Relaxed surfaces of Mn3TeO6 (R-3)

Miller indices refer to the conventional cell with roughly a = 8.9 Å, c = 10.7 Å. A slab's termination, or an adsorbate's site, needn't be the most stable one. Unless it was free, the lattice is the bulk crystal's, which may come from another functional.

A (0001) slab (36 Mn, 72 O and 12 Te atoms, net moment 4 μB), relaxed in r2SCAN:
120
Lattice="8.8398 0 0 -0.0102 15.3192 0 0 0 24.9451" pbc="T T F"
Te 8.736 5.142 7.121
O 3.246 1.532 7.7
O 1.552 9.778 7.826
O 6.043 2.26 8.02
O 3.859 4.27 7.975
O 7.69 8.871 8.04
O 8.291 11.727 8.029
O 0.352 3.622 8.117
O 1.04 6.23 8.133
O 7.256 5.508 8.227
Mn 1.445 1.774 8.544
Mn 2.162 8.05 8.599
Mn 6.498 0.349 8.706
Mn 5.889 9.532 8.743
O 4.953 11.214 8.688
Mn 0.887 13.033 8.666
O 5.313 14.12 8.699
Te 4.323 2.594 8.815
Mn 5.187 5.556 8.77
O 2.866 12.953 8.756
Te 0.03 10.142 8.903
Mn 6.413 12.511 9.243
Mn 3.251 11.192 9.337
Mn 3.651 14.556 9.3
O 8.351 1.383 9.419
Mn 7.411 3.248 9.416
Mn 2.178 4.87 9.406
O 8.044 14.089 9.418
Mn 7.889 7.234 9.472
O 5.798 7.466 9.539
O 1.67 15.202 9.523
O 3.362 6.565 9.567
O 3.708 9.149 9.619
O 4.668 1.013 9.932
O 2.683 2.909 9.913
O 5.407 3.808 10.011
O 0.616 8.549 9.982
O 1.238 11.262 10.006
O 7.366 10.402 10.116
Te 0.073 15.285 10.639
Te 4.329 7.744 10.783
O 7.866 3.829 11.373
O 1.624 4.954 11.427
O 6.04 12.578 11.428
O 3.746 14.243 11.412
O 8.164 6.627 11.472
O 3.449 11.418 11.474
O 7.333 0.202 11.732
O 0.576 13.866 11.841
Mn 5.214 0.45 11.886
O 0.928 1.194 11.87
O 4.946 6.268 11.886
O 5.351 8.884 11.934
Mn 2.262 2.842 11.962
Mn 5.779 4.306 11.99
O 2.876 7.907 12.026
Mn 0.795 8.235 12.02
Mn 6.661 10.585 12.009
Mn 1.375 11.894 12.014
Te -0.004 5.105 12.473
Te 4.411 12.764 12.473
Mn 8.037 1.974 12.925
O 5.956 2.302 12.919
Mn 7.447 13.635 12.931
Mn 2.161 14.943 12.936
O 3.481 1.325 13.011
Mn 3.053 5.904 12.955
Mn 6.57 7.367 12.983
O 3.886 3.941 13.059
O 7.904 9.015 13.075
Mn 3.619 9.759 13.059
O 8.246 11.662 13.104
O 1.499 10.007 13.213
O 0.668 3.582 13.474
O 7.208 5.255 13.518
O 5.076 11.285 13.533
O 2.781 12.95 13.517
O 5.373 14.11 13.471
O 0.966 6.38 13.572
Te 4.503 2.465 14.162
Te 8.749 10.244 14.306
O 1.456 15.126 14.829
O 3.425 6.401 14.934
O 7.583 14.266 14.939
O 8.216 1.66 14.963
O 6.149 7.3 15.032
O 4.164 9.197 15.013
O 5.124 1.06 15.326
O 3.034 2.743 15.406
O 5.47 3.644 15.378
O 7.151 10.327 15.422
Mn 0.944 2.975 15.473
Mn 6.654 5.339 15.539
Mn 1.421 6.961 15.529
O 0.481 8.826 15.526
O 0.778 11.439 15.527
Mn 5.171 10.972 15.645
Mn 5.571 14.336 15.608
Mn 2.409 13.018 15.702
Te 8.802 0.067 16.042
Te 4.509 7.615 16.13
Mn 2.943 0.677 16.202
Mn 3.645 4.653 16.175
Mn 2.334 9.86 16.239
O 3.508 11.409 16.246
O 5.956 12.575 16.189
Mn 6.67 2.159 16.346
Mn 7.934 12.495 16.279
O 3.869 14.315 16.257
Mn 7.387 8.435 16.401
O 1.576 4.701 16.718
O 7.792 3.979 16.812
O 8.48 6.588 16.828
O 1.142 1.338 16.905
O 2.789 7.949 16.925
O 0.531 13.801 16.916
O 4.973 5.939 16.97
O 7.28 0.431 17.119
O 5.586 8.677 17.245
Te 0.097 5.067 17.824

A (0001) slab (36 Mn, 72 O and 12 Te atoms), relaxed in r2SCAN with the first 40 atoms held:
120
Lattice="8.8398 0 0 -0.0102 15.3192 0 0 0 24.2095" pbc="T T F"
Te 4.417 2.55 10.695
Te 8.832 10.209 10.695
O 8.227 1.514 11.435
O 3.402 6.37 11.431
O 6.032 7.424 11.431
O 3.802 9.174 11.435
O 7.817 14.03 11.431
O 1.607 15.084 11.431
O 4.996 1.141 11.893
O 2.907 2.751 11.886
O 5.344 3.755 11.892
O 0.571 8.801 11.893
O 7.322 10.41 11.886
O 0.919 11.414 11.892
Mn 0.824 3.077 11.971
Mn 6.675 5.394 11.976
Mn 1.33 6.834 11.976
Mn 5.239 10.737 11.971
Mn 2.25 13.053 11.976
Mn 5.744 14.494 11.976
Te 4.413 7.654 12.473
Te 8.828 15.314 12.473
Mn 3.082 0.815 12.969
Mn 6.577 2.255 12.969
Mn 3.588 4.572 12.974
Mn 7.497 8.474 12.969
Mn 2.152 9.914 12.969
Mn 8.003 12.231 12.974
O 7.908 3.894 13.053
O 1.505 4.898 13.059
O 8.256 6.507 13.052
O 3.483 11.553 13.053
O 5.92 12.557 13.059
O 3.831 14.167 13.052
O 7.22 0.224 13.515
O 1.01 1.279 13.514
O 5.024 6.134 13.51
O 2.795 7.884 13.515
O 5.424 8.938 13.514
O 0.599 13.794 13.51
Te 4.612 7.63 6.977
Te 0.187 15.29 6.977
O 7.735 3.841 7.914
O 1.642 4.791 7.941
O 3.31 11.501 7.914
O 6.057 12.451 7.941
O 8.293 6.703 7.975
O 3.868 14.363 7.975
O 0.955 1.236 8.234
O 4.958 6.169 8.194
O 5.37 8.896 8.234
O 0.533 13.828 8.194
O 7.388 0.192 8.426
O 2.963 7.852 8.425
Mn 5.335 0.341 8.625
Mn 2.144 2.936 8.63
Mn 5.884 4.332 8.614
Mn 0.91 8.001 8.625
Mn 6.559 10.596 8.63
Mn 1.459 11.991 8.614
Te 8.83 5.087 8.861
Te 4.405 12.747 8.861
Mn 8.002 1.955 9.375
Mn 3.09 5.963 9.368
Mn 6.623 7.366 9.388
Mn 3.577 9.614 9.375
Mn 7.505 13.623 9.368
Mn 2.198 15.025 9.388
O 3.438 1.398 9.485
O 5.911 2.3 9.5
O 3.898 3.989 9.499
O 7.853 9.057 9.486
O 1.486 9.959 9.5
O 8.313 11.649 9.499
O 0.549 3.539 9.967
O 7.201 5.361 9.976
O 1.019 6.318 10.017
O 4.964 11.199 9.967
O 2.776 13.021 9.976
O 5.434 13.977 10.017
Te 8.821 5.107 14.232
Te 4.396 12.766 14.232
O 3.375 1.45 14.908
O 6.076 2.059 14.934
O 7.79 9.11 14.908
O 1.651 9.719 14.934
O 4.179 4.156 14.995
O 8.594 11.816 14.995
O 7.22 5.12 15.407
O 0.85 6.31 15.444
O 2.795 12.78 15.407
O 5.265 13.969 15.444
O 0.48 3.666 15.452
O 4.895 11.326 15.452
Mn 6.94 0.365 15.64
Mn 5.203 5.854 15.593
Mn 2.515 8.024 15.64
Mn 0.778 13.514 15.593
Mn 1.263 1.605 15.679
Mn 5.677 9.265 15.679
Te 4.496 2.524 16.095
O 3.46 6.493 16.102
Te 0.071 10.184 16.095
O 7.875 14.153 16.102
Mn 7.475 3.305 16.165
Mn 2.382 4.816 16.233
O 6.025 7.358 16.173
Mn 3.05 10.965 16.164
Mn 6.797 12.475 16.233
O 1.6 15.018 16.173
Mn 7.979 7.308 16.259
Mn 3.554 14.967 16.259
O 8.117 1.589 16.442
O 3.692 9.248 16.442
O 4.928 0.913 16.997
O 2.879 3.008 16.981
O 5.801 3.567 17.038
O 0.503 8.573 16.997
O 7.294 10.668 16.981
O 1.376 11.226 17.038

A (11-20) slab (36 Mn, 72 O and 12 Te atoms), relaxed in r2SCAN:
120
Lattice="6.2169 0 0 0.2498 17.5078 0 0 0 28.7299" pbc="T T F"
O 3.117 13.702 7.34
Mn 4.763 14.525 7.936
Mn 2.103 15.213 7.962
O 3.795 16.275 8.398
O 0.718 3.118 8.596
O 0.573 11.828 8.598
Mn 2.931 12.122 8.579
O 3.772 1.486 8.803
O 0.393 14.664 8.808
O 4.093 10.526 8.949
Mn 2.776 3.206 8.956
O 0.613 5.939 9.066
Mn 5.944 1.384 9.217
O 1.532 17.485 9.225
O 1.338 9.184 9.341
Mn 5.973 10.189 9.344
O 4.404 4.322 9.431
O 4.577 13.246 9.599
Te 3.237 8.787 9.728
Te 3.388 17.485 9.833
Te 6.261 4.401 9.891
Te 0.221 13.087 10.021
O 2.078 13.008 10.441
O 5.271 8.867 10.516
O 5.215 17.503 10.548
Mn 0.518 7.396 10.601
O 1.888 4.094 10.773
Mn 0.606 16.21 10.772
O 6.061 2.703 11.033
O 2.622 7.197 10.963
O 2.876 15.968 10.963
Mn 3.527 5.398 11.099
O 6.176 11.547 11.131
Mn 3.687 14.041 11.314
O 2.687 1.092 11.361
O 5.688 5.469 11.399
O 2.958 9.729 11.426
O 6.039 14.356 11.427
Mn 1.501 2.736 12.076
Mn 1.803 11.307 12.126
Mn 4.603 1.706 12.166
Mn 4.8 10.395 12.195
O 3.674 12.119 12.764
O 0.832 16.499 12.843
O 3.278 3.152 12.853
O 0.592 7.619 12.886
Mn 2.801 7.819 12.963
Mn 3.013 16.653 13.04
O 3.621 5.861 13.197
O 3.772 14.726 13.331
O 0.47 1.754 13.433
Mn 5.932 5.716 13.446
O 0.461 10.36 13.495
Mn 6.132 14.52 13.543
O 4.435 0.279 13.721
O 4.443 8.91 13.784
O 1.452 13.137 13.789
O 1.311 4.497 13.942
Te 0.052 0.071 14.346
Te 3.168 4.383 14.365
Te 6.284 8.695 14.383
Te 3.293 13.137 14.365
O 5.025 4.269 14.788
O 5.134 13.137 14.941
O 2.143 17.364 14.946
O 1.901 8.487 15.009
Mn 0.454 11.754 15.187
O 6.124 15.915 15.235
Mn 0.404 3.05 15.284
O 5.866 7.012 15.297
O 2.814 11.548 15.399
O 2.715 2.905 15.533
Mn 3.573 9.621 15.69
Mn 3.535 0.947 15.766
O 5.744 1.147 15.844
O 3.058 5.615 15.877
O 5.754 9.776 15.887
O 2.912 14.155 15.966
Mn 1.786 15.879 16.535
Mn 1.733 7.06 16.563
Mn 4.783 14.967 16.604
Mn 4.835 6.03 16.654
O 0.648 3.297 17.331
O 0.547 11.919 17.303
O 3.628 16.545 17.304
O 3.649 7.674 17.369
Mn 2.899 12.233 17.416
Mn 2.809 3.369 17.631
O 0.41 14.727 17.599
O 0.275 6.063 17.697
O 3.714 1.57 17.767
O 3.71 10.306 17.767
O 4.448 4.672 17.957
Mn 5.979 10.065 17.958
Mn 5.818 1.37 18.129
O 1.37 8.771 18.182
O 1.315 17.407 18.214
O 4.508 13.267 18.289
Te 6.364 13.187 18.709
Te 0.075 4.365 18.839
Te 3.198 8.789 18.896
Te 3.349 17.487 19.002
O 2.008 13.028 19.131
O 1.932 4.445 19.299
Mn 0.613 16.085 19.386
O 5.248 17.09 19.389
Mn 0.392 7.382 19.513
O 5.053 8.79 19.505
O 5.723 2.827 19.664
Mn 3.56 5.561 19.774
O 2.493 15.748 19.781
O 2.564 7.281 19.927
O 6.193 11.61 19.922
O 5.618 5.649 20.134
O 6.012 14.446 20.132
Mn 3.655 14.152 20.15
O 2.791 9.999 20.332
Mn 4.483 11.061 20.768
Mn 1.823 11.749 20.794
O 3.468 12.573 21.39

A (10-11) slab (12 Mn, 24 O and 4 Te atoms, net moment 2 μB), relaxed in r2SCAN with the first 15 atoms held:
40
Lattice="6.2207 0 0 -0.0639 6.2166 0 0 0 25.9867" pbc="T T F"
Te 3.175 3.201 10.783
O 1.334 3.642 11.203
O 3.578 5.045 11.219
Mn 1.603 5.996 11.16
O 6.046 0.639 12.053
Mn 5.993 2.834 12.33
O 3.64 2.802 12.622
O 1.902 6.049 13.364
O 5.766 4.497 13.613
Mn 3.565 4.769 13.58
Te 0.129 0.123 13.895
Mn 2.85 1.695 14.21
O 0.648 1.966 14.177
O 4.513 0.414 14.425
O 2.775 3.662 15.167
O 5.454 4.514 7.425
O 2.016 6.138 7.353
Te 0.023 0.199 7.527
Mn 3.538 4.911 7.657
O 4.373 0.669 8.347
Mn 2.629 1.496 8.273
O 0.833 1.967 8.255
O 2.891 3.422 8.863
Mn 0.131 3.656 9.096
O 0.253 5.788 9.401
Mn 4.809 0.423 10.417
O 2.763 1.343 10.429
O 5.023 2.773 10.414
Mn 0.519 3.67 15.408
O 0.442 5.808 15.705
O 5.079 2.898 16.37
Mn 4.952 0.615 16.666
O 2.816 1.541 16.728
Te 3.301 3.438 17.057
O 3.508 5.375 17.116
Mn 1.806 0.009 17.321
O 1.447 3.941 17.567
O 0.326 0.845 17.999
Mn 6.073 2.765 18.294
O 4.093 3.133 18.727

A (01-12) slab (36 Mn, 72 O and 12 Te atoms), relaxed in r2SCAN with the first 48 atoms held:
120
Lattice="8.8398 0 0 -0.0049 12.4501 0 0 0 27.3197" pbc="T T F"
Mn 2.252 1.729 11.404
O 3.483 6.107 11.431
Mn 2.25 7.954 11.404
O 3.48 12.332 11.431
O 7.82 2.841 11.514
O 7.817 9.066 11.514
Mn 8.005 0.484 11.754
Mn 8.003 6.709 11.754
O 5.922 0.703 12.01
O 5.92 6.928 12.01
O 1.61 3.707 12.116
O 1.607 9.932 12.116
Mn 5.747 2.911 12.226
Mn 5.744 9.136 12.226
O 3.834 2.028 12.923
O 3.831 8.253 12.923
Te 4.412 0.188 13.102
O 0.602 1.46 13.086
Te 8.831 3.3 13.102
O 8.22 5.14 13.119
Te 4.41 6.413 13.102
O 0.599 7.686 13.086
Te 8.828 9.526 13.102
O 8.217 11.366 13.119
O 4.988 4.573 13.281
O 4.985 10.798 13.281
Mn 3.075 3.69 13.979
Mn 3.072 9.915 13.979
O 7.212 2.894 14.089
O 7.209 9.119 14.089
O 2.899 5.898 14.195
O 2.897 12.123 14.195
Mn 0.816 6.117 14.451
Mn 0.814 12.342 14.451
O 1.002 3.76 14.691
O 0.999 9.985 14.691
O 5.339 0.494 14.774
Mn 6.569 4.872 14.801
O 5.336 6.719 14.774
Mn 6.567 11.097 14.801
Mn 6.669 1.791 15.778
O 7.9 6.17 15.805
Mn 6.667 8.016 15.778
O 7.897 12.395 15.805
O 3.397 2.904 15.889
O 3.395 9.129 15.889
Mn 3.582 0.546 16.128
Mn 3.58 6.771 16.128
O 3.374 2.906 7.383
O 3.371 9.131 7.383
Mn 3.691 0.652 7.689
O 1.748 0.953 7.656
Mn 3.688 6.877 7.689
O 1.746 7.178 7.656
O 6.203 3.768 7.933
O 6.2 9.993 7.933
Mn 1.591 2.743 8.191
Mn 1.589 8.968 8.191
Te 0.059 0.168 8.558
Te 0.056 6.393 8.558
O 8.741 2.155 8.84
Te 4.605 3.394 8.797
O 1.034 4.494 8.845
O 3.927 5.222 8.777
O 8.739 8.38 8.84
Te 4.603 9.619 8.797
O 1.032 10.719 8.845
O 3.925 11.447 8.777
O 4.976 1.521 8.995
O 4.974 7.746 8.995
Mn 7.54 3.654 9.571
Mn 7.537 9.879 9.571
O 7.522 5.833 9.922
O 7.52 12.058 9.922
O 2.943 3.107 9.96
O 2.941 9.332 9.96
Mn 5.422 6.08 10.117
Mn 5.419 12.305 10.117
O 1.157 0.284 10.263
Mn 2.187 4.887 10.336
O 1.154 6.509 10.263
Mn 2.185 11.112 10.336
O 5.503 3.884 10.443
O 5.501 10.109 10.443
O 1.47 0.784 16.404
O 6.031 3.716 16.426
O 1.467 7.01 16.404
O 6.028 9.941 16.426
Mn 1.283 2.968 16.586
Mn 1.281 9.193 16.586
O 8.214 2.106 17.357
O 3.824 5.181 17.404
O 8.212 8.331 17.357
O 3.821 11.406 17.404
Te 8.788 0.258 17.537
O 4.932 1.494 17.518
Te 4.434 3.351 17.464
Te 8.785 6.483 17.537
O 4.929 7.719 17.518
Te 4.431 9.576 17.464
O 0.544 4.624 17.678
O 0.542 10.849 17.678
Mn 7.384 3.815 18.184
Mn 7.381 10.04 18.184
O 2.775 3.067 18.524
O 7.235 5.908 18.491
O 2.772 9.292 18.524
O 7.233 12.134 18.491
Mn 5.257 6.063 18.946
Mn 5.255 12.288 18.946
O 5.477 3.805 18.992
Mn 2.3 5.063 18.982
O 5.475 10.03 18.992
Mn 2.298 11.288 18.982
O 1.001 0.557 19.107
O 0.998 6.782 19.107
Mn 2.725 1.473 19.649
Mn 2.723 7.698 19.649
O 3.634 6.135 20.06
O 3.631 12.36 20.06

A (11-23) slab (24 Mn, 48 O and 8 Te atoms, net moment 3.8 μB), relaxed in r2SCAN with the first 33 atoms held:
80
Lattice="6.2169 0 0 0.0581 13.975 0 0 0 25.1134" pbc="T T F"
O 3.508 10.753 10.513
O 5.904 8.762 10.577
O 5.635 4.603 10.902
O 3.503 6.567 11.032
Mn 1.54 9.925 10.997
O 4.315 2.331 11.121
Mn 3.439 4.37 11.055
Mn 5.855 6.661 11.312
Te 6.153 2.827 11.473
Mn 0.292 12.967 11.634
O 1.774 3.322 11.824
Mn 2.65 1.283 11.891
Mn 4.607 9.703 11.948
O 2.644 13.061 11.914
O 0.454 1.05 12.044
O 2.639 8.875 12.432
O 0.243 10.867 12.369
O 1.203 6.447 12.681
Te 3.043 7.027 12.858
O 4.884 7.608 13.035
O 5.843 3.187 13.348
O 3.447 5.179 13.284
O 5.632 13.004 13.672
O 3.442 0.993 13.802
Mn 1.479 4.351 13.768
Mn 3.436 12.771 13.825
O 4.312 10.732 13.892
Mn 5.794 1.087 14.082
Te 6.15 11.227 14.243
Mn 0.231 7.393 14.404
O 1.771 11.723 14.595
O 2.583 7.487 14.685
Mn 2.647 9.684 14.662
O 1.228 3.229 7.431
Te 3.204 3.993 7.421
O 3.446 2.202 8.017
O 4.936 4.58 8.034
O 0.165 0.309 8.05
Mn 1.599 1.468 8.28
O 5.386 10.431 8.296
O 3.212 11.935 8.258
O 4.075 8.226 8.537
Mn 3.535 10.042 8.508
Mn 6.03 12.366 8.498
Te 6.103 8.514 8.602
Mn 0.43 4.564 8.739
O 2.442 4.813 9.025
O 1.809 9.216 9.038
Mn 4.852 1.173 9.138
O 0.524 6.57 9.321
Mn 2.588 7.061 9.286
O 2.562 0.433 9.599
O 0.313 2.474 9.661
O 1.18 12.001 10.022
Te 3.027 12.576 10.055
O 4.871 13.172 10.165
Mn 4.622 4.188 14.709
O 0.431 9.422 14.836
O 2.633 3.338 15.098
O 0.164 5.325 15.267
O 1.244 0.905 15.543
Te 3.08 1.538 15.599
O 4.937 2.025 15.715
O 3.492 13.647 16.013
O 5.55 11.302 16.135
O 5.389 7.534 16.324
Mn 5.22 9.385 16.287
Mn 3.321 7.241 16.57
O 3.46 9.297 16.555
O 4.372 4.656 16.791
Mn 1.763 13.232 16.911
Mn 0.127 1.689 17.229
Mn 2.606 4.036 17.226
Te 6.178 5.47 17.189
O 2.055 5.827 17.234
O 2.847 2.126 17.407
O 0.726 3.662 17.484
Mn 4.618 12.666 17.489
O 0.092 13.708 17.67
O 2.772 12.347 18.034

A (21-31) slab (48 Mn, 96 O and 16 Te atoms), relaxed in r2SCAN:
160
Lattice="12.4414 0 0 -0.1928 13.8601 0 0 0 25.4473" pbc="T T F"
O 6.526 5.444 7.233
Te 12.081 8.168 7.213
O 0.219 6.452 7.67
O 4.412 7.223 7.662
O 10.312 7.746 7.697
O 9.293 4.318 7.814
O 3.552 4.461 7.808
Mn 4.944 5.567 7.91
O 11.137 12.716 8.02
O 2.647 0.413 8.107
O 8.66 0.55 8.136
O 11.843 2.097 8.146
O 4.936 12.577 8.123
Mn 0.382 0.23 8.318
O 5.6 2.097 8.279
Mn 9.636 2.342 8.329
Te 9.094 12.523 8.333
Mn 6.565 0.198 8.38
Mn 3.475 2.374 8.371
Te 3 12.444 8.362
Mn 1.678 5.138 8.493
Mn 7.68 4.736 8.568
Mn 10.557 5.741 8.551
Mn 8.813 8.812 8.71
O 0.168 9.17 8.706
O 4.206 9.943 8.718
Mn 5.862 10.865 8.853
Mn 3.611 8.22 8.954
O 6.935 9.384 8.963
O 9.948 10.576 8.995
Mn 11.75 11.255 9.084
O 7.214 12.214 9.219
O 1.746 3.158 9.337
O 0.884 12.262 9.259
O 12.042 4.634 9.53
O 8.681 6.346 9.547
O 2.693 6.555 9.537
O 7.916 3.039 9.591
O 5.887 4.631 9.562
Te 12.341 2.764 9.877
Te 6.048 2.705 10.048
O 9.51 12.869 10.229
O 3.309 12.606 10.257
O 0.282 0.921 10.352
O 10.521 2.404 10.42
O 6.389 0.851 10.454
O 4.209 2.411 10.495
O 2.612 8.775 10.638
O 11.029 7.06 10.726
Mn 0.152 8.46 10.782
O 4.84 7.264 10.906
Mn 6.504 8.576 10.863
O 8.786 8.702 10.878
O 11.761 10.452 10.892
O 5.502 10.557 10.999
Mn 9.485 10.658 11.117
Mn 1.296 13.23 11.138
Mn 3.364 10.618 11.156
Mn 7.603 13.288 11.207
Te 9.202 6.871 11.334
Mn 4.599 0.222 11.384
Mn 10.824 0.416 11.402
Mn 2.606 3.312 11.415
Te 3.001 6.985 11.413
Mn 8.879 3.124 11.512
O 0.48 3.34 11.649
Mn 12.039 5.373 11.627
Mn 5.806 5.442 11.714
O 6.54 3.359 11.78
O 9.681 5.048 11.806
O 1.139 6.803 11.802
O 3.46 5.17 11.89
O 7.366 6.757 11.955
O 2.753 0.603 12.25
O 1.658 11.333 12.205
O 8.858 0.895 12.256
O 7.881 11.404 12.297
O 11.903 12.858 12.332
O 5.729 12.931 12.477
Te 12.253 11.001 12.686
Te 6.026 11.056 12.761
O 0.109 9.127 12.97
O 6.375 9.199 13.114
O 10.397 10.653 13.149
O 9.614 7.303 13.191
O 3.277 7.594 13.197
O 4.179 10.724 13.242
O 11.106 1.441 13.491
O 4.891 1.395 13.645
O 2.57 3.027 13.557
O 8.791 3.149 13.641
Mn 0.224 2.755 13.733
O 11.932 4.838 13.667
Mn 6.433 2.824 13.82
O 5.55 4.857 13.798
Mn 9.592 5.074 13.935
Te 3.029 1.212 14.034
Mn 3.424 4.886 14.033
Mn 7.647 7.781 14.045
Te 9.27 1.327 14.113
Mn 1.431 7.975 14.063
Mn 10.676 8.769 14.24
Mn 4.541 8.828 14.31
Mn 2.473 11.439 14.291
Mn 8.794 11.399 14.33
O 0.335 11.5 14.448
O 1.19 0.933 14.541
O 6.518 11.606 14.555
O 9.493 13.356 14.569
Mn 11.775 13.482 14.584
O 7.442 1.137 14.72
Mn 5.686 13.598 14.665
O 3.225 13.282 14.81
O 1.821 5.787 14.952
O 7.951 5.794 15.027
O 12.082 7.347 14.993
O 5.748 7.276 15.095
O 8.769 9.188 15.217
O 2.529 9.452 15.19
Te -0.018 5.492 15.399
Te 6.131 5.433 15.57
O 3.337 1.643 15.91
O 9.79 1.852 15.9
O 0.143 3.566 15.885
O 6.43 3.564 15.916
O 10.555 5.158 15.856
O 4.284 5.039 16.11
O 4.954 9.796 16.188
O 11.065 9.843 16.228
Mn 6.529 10.803 16.363
O 8.331 11.482 16.452
O 11.344 12.673 16.484
Mn 2.226 13.837 16.493
Mn -0.025 11.192 16.594
O 1.632 12.114 16.729
O 5.669 12.888 16.741
Mn 9.466 13.246 16.737
Mn 7.915 2.456 16.897
Mn 10.791 3.461 16.879
Mn 4.352 3.059 16.954
Mn 2.556 5.823 17.076
Mn 8.836 5.855 17.118
Mn 5.648 7.968 17.129
Mn 11.907 7.999 17.067
Te 9.185 9.535 17.114
Te 2.837 9.614 17.086
O 0.43 6.101 17.168
O 6.628 6.1 17.301
O 9.812 7.648 17.311
O 3.383 7.785 17.34
O 0.901 9.48 17.324
O 7.142 9.341 17.426
Mn 1.086 2.63 17.537
O 2.478 3.737 17.639
O 9.179 3.879 17.633
O 8.159 0.452 17.749
O 1.618 0.974 17.785
O 5.811 1.746 17.777
Te 6.39 0.03 18.234
O 11.946 2.753 18.214
